Relaxed structures from a DFT study of Cu15Si4 (I-43d)

They can include metastable forms and reference structures, such as a clean host or a free molecule. Learned potentials proposed many of the starting structures, and made any amorphous part.

A crystal (Cu15Si4), relaxed in rev-vdW-DF2:
{"group": "I-43d", "cell": {"a": 9.694}, "sites": [["Cu", "12a", 0, 0.25, 0.375], ["Cu", "48e", 0.039, 0.388, 0.1629], ["Si", "16c", 0.0442, 0.4558, 0.5442]]}
